Relaxed structures from a DFT study of Co substituting for Si at the coincidence interface of Si-terminated CoSi2(111) with N-terminated WC-type TaN(0001)

They can include metastable forms and reference structures, such as a clean host or a free molecule. Learned potentials proposed many of the starting structures, and made any amorphous part.

A periodic cell (Co36N48Si69Ta36, net moment 1.7 μB), relaxed in r2SCAN with the first 45 atoms held:
189
Lattice="9.3964 3.255 0 -7.5171 6.51 0 -0.7754 0.2275 25.0582" pbc="T T T"
Ta 1.243 6.477 20.294
Ta -1.62 7.061 20.345
Ta -4.402 7.584 20.32
Ta 0.317 9.251 20.282
Ta 0.34 1.654 20.4
Ta -2.516 2.176 20.389
Ta 5.021 3.206 20.403
Ta 2.19 3.766 20.399
Ta -0.641 4.386 20.411
Ta -3.502 4.877 20.402
Ta -6.312 5.417 20.385
Ta 4.037 5.917 20.4
N -1.221 1.073 21.616
N 5.325 4.849 21.649
N 1.466 8.096 21.562
N -2.223 3.815 21.657
N -5.101 4.271 21.656
N -0.349 6.086 21.668
N -5.903 7.038 21.727
N -1.121 8.677 21.718
N 3.455 2.626 21.77
N 0.604 3.313 21.799
N 2.375 5.402 21.755
N -3.159 6.54 21.75
Si 0.085 7.573 22.545
Si -4.241 7.507 22.83
Si 1.646 4.193 22.98
Si -0.588 0.895 23.198
Si -2.207 4.074 23.346
Si 5.314 4.475 23.313
Si 3.679 7.435 23.266
Co -2.213 6.383 23.612
Co -6.064 6.495 23.664
Co 6.92 2.899 23.793
Co 3.489 3.047 23.754
Co 1.75 6.306 23.801
Co -0.223 3.015 23.899
Co -4.011 3.235 24.411
Si -0.274 5.268 24.539
Si -4.089 5.486 24.519
Si 1.522 8.485 24.531
Si -2.158 1.924 24.7
Si 1.625 2.029 24.684
Si 3.479 5.184 24.723
Si -2.314 8.387 24.719
Si -5.219 6.036 0.994
Si -1.389 5.999 0.989
Si 2.338 6.016 1.036
Si 0.47 2.742 1.113
Si 4.205 2.758 1.097
Si 0.405 9.221 1.051
Si 6.063 5.886 1.454
Co -3.303 4.877 1.698
Co 0.454 4.926 1.787
Co 2.318 8.186 1.77
Co -1.404 1.599 1.905
Co 2.35 1.635 1.871
Co 4.154 4.883 1.94
Co -1.465 8.123 1.878
Si -1.398 3.823 2.625
Si -3.323 7.02 2.648
Si 0.451 7.077 2.606
Si 4.168 7.103 2.637
Si 0.481 0.548 2.662
Si 6.074 3.746 2.707
Si 2.285 3.797 2.659
Si -3.32 4.849 4.1
Si 0.445 4.857 4.124
Si 2.327 8.143 4.117
Si -1.443 1.567 4.207
Si 2.32 1.599 4.171
Si 4.173 4.847 4.221
Si -1.448 8.097 4.18
Co -1.429 3.748 4.908
Co -3.342 7.002 4.945
Co 0.477 7.028 4.897
Co 4.187 7.045 4.932
Co 0.456 0.518 4.979
Co 2.295 3.751 4.955
Co 6.045 3.753 4.99
Si -1.418 5.936 5.596
Si 2.321 5.928 5.716
Si 6.071 5.935 5.694
Si 0.44 9.187 5.682
Si 0.441 2.662 5.772
Si 4.177 2.662 5.76
Si -5.215 5.932 5.773
Si -1.392 3.694 7.182
Si 2.313 3.712 7.201
Si 0.486 7.02 7.184
Si 4.148 6.964 7.214
Si -3.383 7.056 7.231
Si 0.444 0.503 7.278
Si 6.045 3.727 7.269
Co -1.412 5.964 7.85
Co 6.069 5.918 8.023
Co 0.428 9.173 7.973
Co 2.322 5.83 8.08
Co 4.125 2.648 8.156
Co 0.477 2.658 8.155
Co -5.234 5.85 8.169
Si -3.235 4.857 8.35
Si 0.373 4.836 8.635
Si -1.435 1.577 8.829
Si 4.234 4.825 8.819
Si 2.218 8.013 8.827
Si -1.449 8.063 8.756
Si 2.245 1.486 8.979
Co 2.416 3.656 9.826
Si -1.53 5.781 10.108
Si 0.354 9.222 10.184
Si 6.031 5.756 10.276
Si 2.247 5.871 10.343
Si -5.555 5.947 10.412
Si 4.313 2.54 10.456
Co -3.586 4.803 10.45
Co 0.214 4.273 10.78
Co -1.306 7.941 11.073
Co -1.509 1.485 11.158
Co 1.872 7.887 11.189
Co 4.207 4.869 11.253
Co 2.377 1.474 11.438
Si -1.846 3.764 11.598
Si -3.287 6.718 11.586
Si 4.117 7.127 11.637
Si 0.192 6.316 11.692
Si 6.087 3.658 11.988
Si 2.083 3.818 12.218
Si -7.483 6.594 12.291
N -1.198 1.096 13.133
N 5.306 4.796 13.133
N -6.05 7.108 13.142
N -1.264 8.772 13.107
N 3.258 2.76 13.201
N 1.594 8.257 13.163
N 0.666 3.341 13.253
N -2.174 3.839 13.274
N -5.041 4.303 13.276
N 2.456 5.293 13.253
N -0.288 6.016 13.297
N -3.152 6.509 13.27
Ta -2.521 2.172 14.501
Ta 4.941 3.229 14.522
Ta -3.465 4.882 14.535
Ta 4.06 5.925 14.523
Ta 1.282 6.556 14.525
Ta -1.58 7.093 14.511
Ta -4.439 7.608 14.508
Ta 0.285 9.24 14.523
Ta 0.294 1.697 14.557
Ta -0.629 4.375 14.551
Ta -6.25 5.435 14.552
Ta 2.162 3.804 14.696
N -1.278 1.107 16.01
N -2.213 3.8 16.01
N -5.027 4.328 16.012
N 5.306 4.874 16.006
N -0.32 5.993 16.003
N -3.152 6.518 15.993
N -5.974 7.072 16.02
N 1.559 8.157 16.003
N -1.277 8.694 15.994
N 3.428 2.699 16.051
N 0.591 3.273 16.078
N 2.503 5.447 16.051
Ta -6.279 5.429 17.449
Ta 1.237 6.52 17.436
Ta -1.588 7.058 17.431
Ta -4.404 7.59 17.445
Ta 0.295 9.236 17.425
Ta 0.29 1.638 17.47
Ta -2.527 2.18 17.454
Ta 4.997 3.258 17.456
Ta 2.175 3.801 17.503
Ta -0.656 4.352 17.471
Ta -3.467 4.881 17.457
Ta 4.061 5.967 17.467
N 1.552 8.141 18.844
N -1.26 1.109 18.881
N 3.442 2.708 18.902
N 0.605 3.272 18.924
N -2.216 3.812 18.916
N -5.043 4.332 18.909
N 5.312 4.87 18.911
N 2.494 5.413 18.893
N -0.342 5.98 18.869
N -3.157 6.499 18.879
N -5.978 7.049 18.893
N -1.269 8.679 18.864

A periodic cell (Co36N48Si69Ta36), relaxed in r2SCAN with the first 45 atoms held:
189
Lattice="9.3964 3.255 0 -7.5171 6.51 0 -0.7754 0.2275 25.0582" pbc="T T T"
Ta 1.243 6.477 20.294
Ta -1.62 7.061 20.345
Ta -4.402 7.584 20.32
Ta 0.317 9.251 20.282
Ta 0.34 1.654 20.4
Ta -2.516 2.176 20.389
Ta 5.021 3.206 20.403
Ta 2.19 3.766 20.399
Ta -0.641 4.386 20.411
Ta -3.502 4.877 20.402
Ta -6.312 5.417 20.385
Ta 4.037 5.917 20.4
N -1.221 1.073 21.616
N 5.325 4.849 21.649
N 1.466 8.096 21.562
N -2.223 3.815 21.657
N -5.101 4.271 21.656
N -0.349 6.086 21.668
N -5.903 7.038 21.727
N -1.121 8.677 21.718
N 3.455 2.626 21.77
N 0.604 3.313 21.799
N 2.375 5.402 21.755
N -3.159 6.54 21.75
Si 0.085 7.573 22.545
Si -4.241 7.507 22.83
Si 1.646 4.193 22.98
Si -0.588 0.895 23.198
Si -2.207 4.074 23.346
Si 5.314 4.475 23.313
Si 3.679 7.435 23.266
Co -2.213 6.383 23.612
Co -6.064 6.495 23.664
Co 6.92 2.899 23.793
Co 3.489 3.047 23.754
Co 1.75 6.306 23.801
Co -0.223 3.015 23.899
Co -4.011 3.235 24.411
Si -0.274 5.268 24.539
Si -4.089 5.486 24.519
Si 1.522 8.485 24.531
Si -2.158 1.924 24.7
Si 1.625 2.029 24.684
Si 3.479 5.184 24.723
Si -2.314 8.387 24.719
Si -5.223 6.042 0.997
Si -1.391 6.005 0.989
Si 2.332 6.024 1.04
Si 0.467 2.755 1.115
Si 4.195 2.764 1.098
Si 0.401 9.231 1.054
Si 6.052 5.895 1.455
Co -3.305 4.884 1.699
Co 0.446 4.937 1.796
Co 2.313 8.195 1.774
Co -1.412 1.618 1.904
Co 2.34 1.64 1.879
Co 4.145 4.888 1.941
Co -1.473 8.13 1.875
Si -1.404 3.833 2.642
Si -3.331 7.028 2.638
Si 0.445 7.089 2.62
Si 4.161 7.114 2.63
Si 0.466 0.56 2.673
Si 2.274 3.807 2.671
Si 6.069 3.754 2.696
Si -3.314 4.87 4.096
Si 0.434 4.887 4.141
Si 2.317 8.156 4.132
Si -1.458 1.595 4.204
Si 2.292 1.61 4.187
Si 4.178 4.859 4.222
Si -1.463 8.11 4.174
Co -1.441 3.769 4.937
Co -3.349 7.019 4.934
Co 0.445 7.073 4.915
Co 4.206 7.068 4.921
Co 0.407 0.537 4.999
Co 2.292 3.771 4.968
Co 6.058 3.753 4.968
Si -1.442 5.958 5.631
Si 6.061 5.945 5.711
Si -5.229 5.96 5.737
Si 2.316 5.971 5.661
Si 0.429 2.694 5.788
Si 4.166 2.67 5.75
Si 0.423 9.21 5.781
Si -1.466 3.682 7.23
Si 6.026 3.726 7.195
Si 2.334 3.751 7.239
Si -3.379 7.033 7.231
Si 4.191 7.034 7.216
Si 0.406 7.065 7.198
Si 0.386 0.516 7.289
Co -1.503 5.882 7.9
Co 2.31 5.961 7.941
Co 4.186 2.674 8.13
Co 6.049 5.836 8.051
Co -5.255 5.958 8.066
Co 0.486 2.697 8.196
Co 0.355 9.197 8.15
Si 0.421 4.924 8.505
Si -3.377 4.815 8.66
Si -1.398 1.583 8.822
Si 4.085 4.89 8.811
Si -1.459 7.979 8.755
Si 2.264 8.081 8.784
Si 2.343 1.569 8.92
Co 5.966 3.741 9.652
Si -1.471 5.792 10.164
Si 2.252 5.868 10.251
Si 6.046 5.927 10.297
Si 4.098 2.627 10.431
Si -5.367 5.968 10.357
Si 0.473 2.304 10.466
Co 0.427 4.525 10.641
Co -3.419 4.805 10.863
Co 1.913 8.032 11.046
Co -1.304 8.053 10.977
Co -1.462 1.316 11.074
Co 4.189 4.927 11.134
Co 2.435 1.514 11.523
Si -1.516 3.606 11.596
Si -3.116 6.892 11.607
Si 3.966 7.15 11.623
Si 0.243 6.529 11.691
Si 6.154 3.672 12.065
Si 2.006 3.86 12.211
Si -7.454 6.605 12.274
N -1.247 1.043 13.12
N 5.305 4.791 13.11
N 1.595 8.254 13.142
N -1.267 8.756 13.103
N 3.243 2.751 13.194
N -2.122 3.792 13.21
N -5.053 4.305 13.248
N -6.047 7.111 13.159
N 0.671 3.323 13.341
N 2.453 5.303 13.275
N -0.275 6.038 13.264
N -3.124 6.529 13.268
Ta -2.516 2.171 14.495
Ta 4.939 3.224 14.517
Ta -0.621 4.388 14.546
Ta -3.452 4.875 14.496
Ta -6.248 5.422 14.546
Ta 4.074 5.921 14.512
Ta 1.289 6.552 14.519
Ta -1.575 7.092 14.514
Ta -4.447 7.6 14.511
Ta 0.286 9.229 14.522
Ta 0.286 1.687 14.568
Ta 2.169 3.801 14.707
N -1.277 1.103 16.011
N -2.208 3.801 15.995
N -5.018 4.325 15.997
N 5.307 4.872 16.003
N -0.317 5.991 16.006
N -3.151 6.509 15.983
N -5.974 7.068 16.019
N 1.564 8.152 16.004
N -1.278 8.691 15.997
N 3.43 2.691 16.053
N 0.595 3.27 16.083
N 2.508 5.444 16.054
Ta -3.464 4.878 17.445
Ta -6.276 5.425 17.447
Ta 1.239 6.518 17.436
Ta -1.587 7.055 17.431
Ta -4.402 7.586 17.445
Ta 0.297 9.233 17.424
Ta 0.291 1.635 17.474
Ta -2.525 2.178 17.45
Ta 4.999 3.256 17.456
Ta 2.178 3.799 17.506
Ta -0.655 4.35 17.471
Ta 4.065 5.966 17.463
N 1.554 8.139 18.843
N -1.261 1.108 18.881
N 3.444 2.706 18.903
N 0.606 3.271 18.925
N -2.216 3.811 18.914
N -5.04 4.332 18.905
N 5.314 4.869 18.91
N 2.496 5.413 18.893
N -0.341 5.979 18.869
N -3.156 6.496 18.877
N -5.977 7.046 18.894
N -1.268 8.678 18.864

A periodic cell (Co35N48Si70Ta36), relaxed in r2SCAN with the first 45 atoms held:
189
Lattice="9.3964 3.255 0 -7.5171 6.51 0 -0.7754 0.2275 25.0582" pbc="T T T"
Ta 1.243 6.477 20.294
Ta -1.62 7.061 20.345
Ta -4.402 7.584 20.32
Ta 0.317 9.251 20.282
Ta 0.34 1.654 20.4
Ta -2.516 2.176 20.389
Ta 5.021 3.206 20.403
Ta 2.19 3.766 20.399
Ta -0.641 4.386 20.411
Ta -3.502 4.877 20.402
Ta -6.312 5.417 20.385
Ta 4.037 5.917 20.4
N -1.221 1.073 21.616
N 5.325 4.849 21.649
N 1.466 8.096 21.562
N -2.223 3.815 21.657
N -5.101 4.271 21.656
N -0.349 6.086 21.668
N -5.903 7.038 21.727
N -1.121 8.677 21.718
N 3.455 2.626 21.77
N 0.604 3.313 21.799
N 2.375 5.402 21.755
N -3.159 6.54 21.75
Si 0.085 7.573 22.545
Si -4.241 7.507 22.83
Si 1.646 4.193 22.98
Si -0.588 0.895 23.198
Si -2.207 4.074 23.346
Si 5.314 4.475 23.313
Si 3.679 7.435 23.266
Co -2.213 6.383 23.612
Co -6.064 6.495 23.664
Co 6.92 2.899 23.793
Co 3.489 3.047 23.754
Co 1.75 6.306 23.801
Co -0.223 3.015 23.899
Co -4.011 3.235 24.411
Si -0.274 5.268 24.539
Si -4.089 5.486 24.519
Si 1.522 8.485 24.531
Si -2.158 1.924 24.7
Si 1.625 2.029 24.684
Si 3.479 5.184 24.723
Si -2.314 8.387 24.719
Si -1.404 6.02 0.983
Si 2.321 6.045 1.028
Si -5.24 6.052 0.99
Si 0.382 9.245 1.048
Si 0.452 2.776 1.109
Si 4.179 2.774 1.096
Si 6.028 5.91 1.452
Co -3.321 4.894 1.686
Co 0.438 4.966 1.783
Co 2.288 8.216 1.768
Co -1.435 1.635 1.89
Co 2.313 1.651 1.876
Co 4.126 4.902 1.927
Co -1.492 8.146 1.87
Si 2.253 3.824 2.646
Si -1.417 3.858 2.603
Si -3.353 7.043 2.609
Si 0.421 7.114 2.626
Si 4.136 7.135 2.601
Si 0.435 0.58 2.675
Si 6.045 3.771 2.693
Si -3.344 4.892 4.068
Si 0.409 4.947 4.118
Si 2.268 8.194 4.115
Si -1.495 1.63 4.184
Si 2.243 1.639 4.18
Si 4.141 4.894 4.201
Si -1.509 8.145 4.164
Co -1.45 3.815 4.875
Co 2.251 3.815 4.926
Co -3.392 7.036 4.891
Co 0.398 7.131 4.937
Co 4.152 7.105 4.873
Co 0.347 0.566 5.011
Co 6.019 3.792 4.968
Si -1.485 5.987 5.612
Si 2.276 6.008 5.634
Si 6.032 6.01 5.622
Si 4.118 2.696 5.694
Si -5.28 5.987 5.711
Si 0.398 2.736 5.757
Si 0.358 9.262 5.798
Si -1.473 3.791 7.145
Si 2.279 3.808 7.188
Si 5.946 3.804 7.212
Si -3.446 7.031 7.169
Si 0.364 7.142 7.223
Si 4.142 7.097 7.165
Si 0.317 0.558 7.298
Co -1.537 5.945 7.888
Co 2.275 6.013 7.914
Co 6.039 6.003 7.897
Co 4.073 2.652 8.024
Co -5.336 5.994 8.054
Co 0.452 2.76 8.173
Co 0.223 9.291 8.273
Si 0.388 4.982 8.486
Si -3.426 4.899 8.619
Si 4.124 4.905 8.633
Si -1.455 1.738 8.728
Si -1.598 7.987 8.732
Si 2.208 8.107 8.795
Si 2.28 1.574 8.874
Si 6.347 3.511 10.049
Si -3.304 2.727 10.142
Si -1.462 5.807 10.158
Si 2.314 5.814 10.229
Si 4.074 2.576 10.333
Si 0.52 2.332 10.443
Si -5.384 5.938 10.351
Co 0.447 4.522 10.612
Co -3.419 4.805 10.829
Co 4.355 4.801 10.869
Co -1.4 1.366 11.043
Co -1.318 8.022 11.043
Co 1.952 7.971 11.067
Co 2.431 1.492 11.501
Si -1.518 3.644 11.587
Si -3.148 6.877 11.614
Si 4.014 7.058 11.604
Si 0.277 6.479 11.697
Si 2.053 3.883 12.213
Si -7.381 6.574 12.222
Si 6.455 3.734 12.391
N -1.269 1.013 13.082
N 5.343 4.791 13.145
N 1.619 8.246 13.147
N -1.243 8.704 13.141
N 3.265 2.762 13.188
N -2.113 3.778 13.214
N -5.031 4.275 13.227
N -6.038 7.108 13.162
N 0.691 3.32 13.338
N 2.47 5.313 13.288
N -0.26 6.027 13.275
N -3.115 6.522 13.276
Ta -2.5 2.182 14.54
Ta 4.944 3.216 14.539
Ta -0.609 4.375 14.549
Ta -3.442 4.869 14.495
Ta -6.231 5.409 14.539
Ta 4.087 5.91 14.517
Ta 1.298 6.535 14.535
Ta -1.562 7.08 14.53
Ta -4.438 7.598 14.509
Ta 0.293 1.678 14.569
Ta 0.319 9.202 14.552
Ta 2.174 3.796 14.71
N -1.264 1.096 16.028
N -2.2 3.799 16.005
N -5.009 4.318 15.999
N 5.316 4.865 16.02
N -0.309 5.982 16.014
N -3.146 6.503 15.987
N -5.966 7.062 16.017
N 1.577 8.144 16.01
N -1.267 8.682 16.012
N 3.436 2.685 16.056
N 0.602 3.259 16.084
N 2.514 5.437 16.061
Ta -3.459 4.875 17.449
Ta -6.268 5.421 17.448
Ta 1.246 6.512 17.442
Ta -1.582 7.049 17.437
Ta -4.397 7.581 17.446
Ta 0.304 9.228 17.436
Ta 0.298 1.63 17.477
Ta -2.519 2.174 17.464
Ta 5.004 3.25 17.465
Ta 2.183 3.793 17.509
Ta -0.648 4.345 17.475
Ta 4.07 5.962 17.468
N 1.559 8.136 18.847
N -1.255 1.106 18.885
N 3.446 2.703 18.905
N 0.609 3.268 18.927
N -2.213 3.81 18.918
N -5.037 4.329 18.907
N 5.317 4.866 18.914
N 2.499 5.41 18.896
N -0.338 5.976 18.872
N -3.154 6.494 18.879
N -5.973 7.043 18.895
N -1.265 8.675 18.868

A periodic cell (Co36N48Si69Ta36, net moment 0.7 μB), relaxed in r2SCAN with the first 45 atoms held:
189
Lattice="9.3964 3.255 0 -7.5171 6.51 0 -0.7754 0.2275 25.0582" pbc="T T T"
Ta 1.243 6.477 20.294
Ta -1.62 7.061 20.345
Ta -4.402 7.584 20.32
Ta 0.317 9.251 20.282
Ta 0.34 1.654 20.4
Ta -2.516 2.176 20.389
Ta 5.021 3.206 20.403
Ta 2.19 3.766 20.399
Ta -0.641 4.386 20.411
Ta -3.502 4.877 20.402
Ta -6.312 5.417 20.385
Ta 4.037 5.917 20.4
N -1.221 1.073 21.616
N 5.325 4.849 21.649
N 1.466 8.096 21.562
N -2.223 3.815 21.657
N -5.101 4.271 21.656
N -0.349 6.086 21.668
N -5.903 7.038 21.727
N -1.121 8.677 21.718
N 3.455 2.626 21.77
N 0.604 3.313 21.799
N 2.375 5.402 21.755
N -3.159 6.54 21.75
Si 0.085 7.573 22.545
Si -4.241 7.507 22.83
Si 1.646 4.193 22.98
Si -0.588 0.895 23.198
Si -2.207 4.074 23.346
Si 5.314 4.475 23.313
Si 3.679 7.435 23.266
Co -2.213 6.383 23.612
Co -6.064 6.495 23.664
Co 6.92 2.899 23.793
Co 3.489 3.047 23.754
Co 1.75 6.306 23.801
Co -0.223 3.015 23.899
Co -4.011 3.235 24.411
Si -0.274 5.268 24.539
Si -4.089 5.486 24.519
Si 1.522 8.485 24.531
Si -2.158 1.924 24.7
Si 1.625 2.029 24.684
Si 3.479 5.184 24.723
Si -2.314 8.387 24.719
Si -5.208 6.033 0.992
Si -1.376 5.996 0.982
Si 2.352 6.01 1.033
Si 0.419 9.215 1.048
Si 0.485 2.738 1.11
Si 4.215 2.756 1.095
Si 6.089 5.879 1.449
Co -3.286 4.87 1.685
Co 0.47 4.922 1.781
Co 2.334 8.176 1.765
Co -1.381 1.59 1.901
Co 2.365 1.632 1.867
Co 4.176 4.881 1.931
Co -1.452 8.118 1.871
Si -1.379 3.818 2.602
Si -3.306 7.012 2.635
Si 0.469 7.072 2.593
Si 4.193 7.1 2.626
Si 0.503 0.537 2.654
Si 6.096 3.739 2.693
Si 2.307 3.795 2.651
Si -3.279 4.845 4.078
Si 0.471 4.846 4.116
Si 2.36 8.118 4.111
Si -1.402 1.553 4.195
Si 2.356 1.588 4.167
Si 4.214 4.845 4.21
Si -1.418 8.093 4.17
Co -1.405 3.735 4.876
Co 2.334 3.752 4.949
Co -3.299 6.988 4.931
Co 0.494 7.013 4.879
Co 4.249 7.046 4.917
Co 0.491 0.492 4.962
Co 6.089 3.749 4.968
Si -1.386 5.921 5.609
Si 0.485 2.646 5.72
Si 4.216 2.656 5.714
Si 2.366 5.937 5.669
Si 6.11 5.916 5.721
Si 0.472 9.169 5.674
Si -5.172 5.929 5.763
Si -1.356 3.663 7.108
Si 2.363 3.697 7.219
Si 6.094 3.724 7.234
Si -3.289 7.022 7.202
Si 0.521 6.982 7.164
Si 4.233 6.989 7.186
Si 0.471 0.454 7.253
Co -1.344 5.847 7.894
Co 2.428 5.897 7.984
Co 0.45 9.103 7.967
Co 0.463 2.607 8.103
Co 4.203 2.631 8.065
Co 6.147 5.898 8.069
Co -5.182 5.893 8.173
Si -3.23 4.838 8.324
Si 0.559 4.854 8.546
Si 4.273 4.812 8.738
Si -1.445 1.439 8.786
Si -1.437 8.014 8.769
Si 2.284 8.021 8.828
Si 2.371 1.576 8.907
Co -1.375 3.691 9.542
Si -1.473 5.861 10.182
Si 0.336 9.103 10.205
Si 4.299 2.724 10.341
Si 2.45 5.838 10.295
Si 0.487 2.319 10.398
Co -3.605 4.743 10.417
Si -5.479 6.043 10.416
Co 0.605 4.572 10.706
Co 5.061 5.287 10.859
Co -1.481 1.446 11.078
Co -1.442 7.962 11.097
Co 2.029 7.95 11.171
Co 2.52 1.667 11.42
Si -2.403 3.415 11.617
Si -3.311 6.655 11.584
Si 0.282 6.53 11.707
Si 4.114 7.183 11.661
Si 6.11 3.649 12.032
Si 2.034 3.923 12.281
Si -7.48 6.645 12.26
N -1.244 1.082 13.128
N 5.331 4.829 13.143
N -1.288 8.75 13.097
N 3.254 2.779 13.163
N -6.076 7.117 13.17
N 1.601 8.266 13.153
N 0.663 3.361 13.323
N -2.205 3.794 13.259
N -5.053 4.305 13.304
N 2.471 5.34 13.31
N -0.279 6.037 13.259
N -3.184 6.487 13.272
Ta -2.523 2.16 14.536
Ta 4.932 3.241 14.515
Ta -0.651 4.383 14.529
Ta -3.473 4.883 14.549
Ta 4.054 5.924 14.54
Ta 1.264 6.549 14.543
Ta -1.598 7.092 14.498
Ta -4.455 7.622 14.498
Ta 0.276 9.232 14.518
Ta 0.281 1.705 14.568
Ta -6.264 5.441 14.559
Ta 2.156 3.811 14.726
N -1.28 1.102 16.02
N -2.219 3.803 16.016
N -5.034 4.333 16.024
N 5.299 4.873 16.02
N -0.331 5.993 15.999
N -3.163 6.522 15.99
N -5.982 7.079 16.022
N 1.551 8.16 16.007
N -1.286 8.691 15.99
N 3.425 2.697 16.052
N 0.582 3.279 16.083
N 2.494 5.449 16.069
Ta 1.229 6.522 17.442
Ta -1.595 7.058 17.428
Ta -4.409 7.591 17.444
Ta 0.289 9.236 17.425
Ta 0.285 1.64 17.475
Ta -2.53 2.18 17.462
Ta 4.993 3.257 17.458
Ta 2.171 3.801 17.512
Ta -0.662 4.355 17.471
Ta -3.472 4.883 17.461
Ta -6.284 5.431 17.453
Ta 4.057 5.969 17.476
N 1.548 8.142 18.846
N -1.263 1.108 18.883
N 3.441 2.707 18.904
N 0.601 3.273 18.927
N -2.219 3.812 18.919
N -5.046 4.335 18.911
N 5.31 4.869 18.915
N 2.492 5.415 18.898
N -0.346 5.981 18.87
N -3.159 6.501 18.879
N -5.98 7.05 18.895
N -1.272 8.679 18.864

A periodic cell (Co35N48Si70Ta36), relaxed in r2SCAN with the first 45 atoms held:
189
Lattice="9.3964 3.255 0 -7.5171 6.51 0 -0.7754 0.2275 25.0582" pbc="T T T"
Ta 1.243 6.477 20.294
Ta -1.62 7.061 20.345
Ta -4.402 7.584 20.32
Ta 0.317 9.251 20.282
Ta 0.34 1.654 20.4
Ta -2.516 2.176 20.389
Ta 5.021 3.206 20.403
Ta 2.19 3.766 20.399
Ta -0.641 4.386 20.411
Ta -3.502 4.877 20.402
Ta -6.312 5.417 20.385
Ta 4.037 5.917 20.4
N -1.221 1.073 21.616
N 5.325 4.849 21.649
N 1.466 8.096 21.562
N -2.223 3.815 21.657
N -5.101 4.271 21.656
N -0.349 6.086 21.668
N -5.903 7.038 21.727
N -1.121 8.677 21.718
N 3.455 2.626 21.77
N 0.604 3.313 21.799
N 2.375 5.402 21.755
N -3.159 6.54 21.75
Si 0.085 7.573 22.545
Si -4.241 7.507 22.83
Si 1.646 4.193 22.98
Si -0.588 0.895 23.198
Si -2.207 4.074 23.346
Si 5.314 4.475 23.313
Si 3.679 7.435 23.266
Co -2.213 6.383 23.612
Co -6.064 6.495 23.664
Co 6.92 2.899 23.793
Co 3.489 3.047 23.754
Co 1.75 6.306 23.801
Co -0.223 3.015 23.899
Co -4.011 3.235 24.411
Si -0.274 5.268 24.539
Si -4.089 5.486 24.519
Si 1.522 8.485 24.531
Si -2.158 1.924 24.7
Si 1.625 2.029 24.684
Si 3.479 5.184 24.723
Si -2.314 8.387 24.719
Si -1.379 6.018 0.984
Si 2.353 6.036 1.032
Si -5.206 6.058 0.99
Si 0.419 9.241 1.048
Si 0.478 2.764 1.107
Si 4.21 2.78 1.094
Si 6.081 5.91 1.454
Co -3.289 4.901 1.692
Co 0.468 4.947 1.772
Co 2.34 8.208 1.77
Co -1.392 1.617 1.902
Co 2.354 1.662 1.867
Co 4.17 4.907 1.94
Co -1.456 8.153 1.871
Si -1.383 3.847 2.608
Si -3.316 7.052 2.619
Si 0.467 7.105 2.566
Si 4.191 7.13 2.635
Si 0.492 0.575 2.664
Si 2.299 3.825 2.661
Si 6.086 3.777 2.711
Si -3.284 4.902 4.079
Si 0.469 4.907 4.1
Si 2.372 8.187 4.119
Si -1.42 1.621 4.199
Si 2.329 1.654 4.165
Si 4.196 4.898 4.221
Si -1.431 8.172 4.171
Co 0.501 7.087 4.831
Co -1.402 3.8 4.883
Co -3.326 7.067 4.904
Co 4.26 7.098 4.931
Co 0.468 0.571 4.986
Co 2.302 3.807 4.967
Co 6.076 3.829 5.005
Si -1.395 6.008 5.526
Si 4.196 2.737 5.728
Si -5.188 5.988 5.745
Si 2.364 6.006 5.652
Si 0.454 9.232 5.676
Si -3.277 2.735 5.759
Si 0.457 2.715 5.778
Si -1.373 3.827 7.115
Si 0.529 7.079 7.103
Si 2.33 3.776 7.239
Si 4.24 7.041 7.222
Si -3.361 7.144 7.174
Si 0.432 0.549 7.269
Si 6.058 3.836 7.298
Co -1.398 6.055 7.765
Co 2.409 5.954 7.957
Co 0.425 9.148 7.971
Co 4.153 2.743 8.09
Co -5.236 5.978 8.145
Co 0.408 2.718 8.249
Co -3.175 2.784 8.152
Si -3.235 4.995 8.342
Si 0.471 4.996 8.452
Si -1.498 8.111 8.738
Si -1.438 1.388 8.815
Si 2.253 8.052 8.827
Si 2.354 1.622 8.908
Si 4.281 4.925 8.908
Si -1.538 5.826 10.031
Si -1.686 3.318 10.085
Si 2.238 5.779 10.244
Si 0.283 9.061 10.228
Si 4.156 2.704 10.381
Co -3.576 4.534 10.433
Si -5.465 5.978 10.397
Si 0.592 2.22 10.55
Co 0.292 4.442 10.525
Co -1.533 7.902 11.019
Co -1.437 1.343 11.208
Co 4.136 4.945 11.199
Co 1.956 7.883 11.172
Co 2.522 1.497 11.527
Si 0.174 6.435 11.626
Si -3.284 6.475 11.584
Si 4.031 7.179 11.668
Si 6.02 3.542 11.865
Si -2.999 2.91 11.999
Si 2.022 3.877 12.162
Si -7.444 6.587 12.294
N 5.375 4.906 13.014
N -1.304 8.76 13.086
N -1.195 1.064 13.192
N 3.255 2.736 13.178
N -0.298 6.009 13.226
N -6.04 7.076 13.19
N 1.607 8.251 13.157
N 0.669 3.326 13.297
N -2.251 3.739 13.3
N -5.055 4.292 13.314
N 2.444 5.304 13.268
N -3.174 6.432 13.281
Ta 4.947 3.239 14.499
Ta -0.66 4.354 14.498
Ta 1.26 6.544 14.506
Ta -1.595 7.08 14.485
Ta -4.436 7.604 14.507
Ta 0.273 9.218 14.517
Ta 0.3 1.685 14.573
Ta -2.506 2.13 14.593
Ta -3.477 4.857 14.578
Ta -6.262 5.418 14.582
Ta 4.035 5.918 14.552
Ta 2.165 3.791 14.681
N -1.269 1.086 16.031
N 3.433 2.69 16.039
N -2.215 3.786 16.034
N -5.035 4.316 16.038
N 5.296 4.865 16.03
N -0.332 5.974 15.977
N -3.156 6.508 15.995
N -5.972 7.066 16.029
N 1.549 8.143 16.007
N -1.29 8.683 15.979
N 0.59 3.272 16.069
N 2.49 5.435 16.05
Ta 1.228 6.51 17.43
Ta -1.592 7.049 17.422
Ta -4.404 7.585 17.446
Ta 0.291 9.224 17.427
Ta 0.291 1.633 17.477
Ta -2.529 2.17 17.477
Ta 4.993 3.248 17.455
Ta 2.173 3.794 17.498
Ta -0.657 4.346 17.465
Ta -3.469 4.875 17.471
Ta -6.284 5.421 17.459
Ta 4.054 5.958 17.478
N 1.547 8.134 18.845
N -1.259 1.103 18.886
N 3.441 2.705 18.901
N 0.604 3.27 18.923
N -2.215 3.809 18.922
N -5.047 4.328 18.914
N 5.308 4.862 18.917
N 2.489 5.408 18.894
N -0.345 5.976 18.866
N -3.156 6.498 18.88
N -5.978 7.046 18.897
N -1.271 8.673 18.862
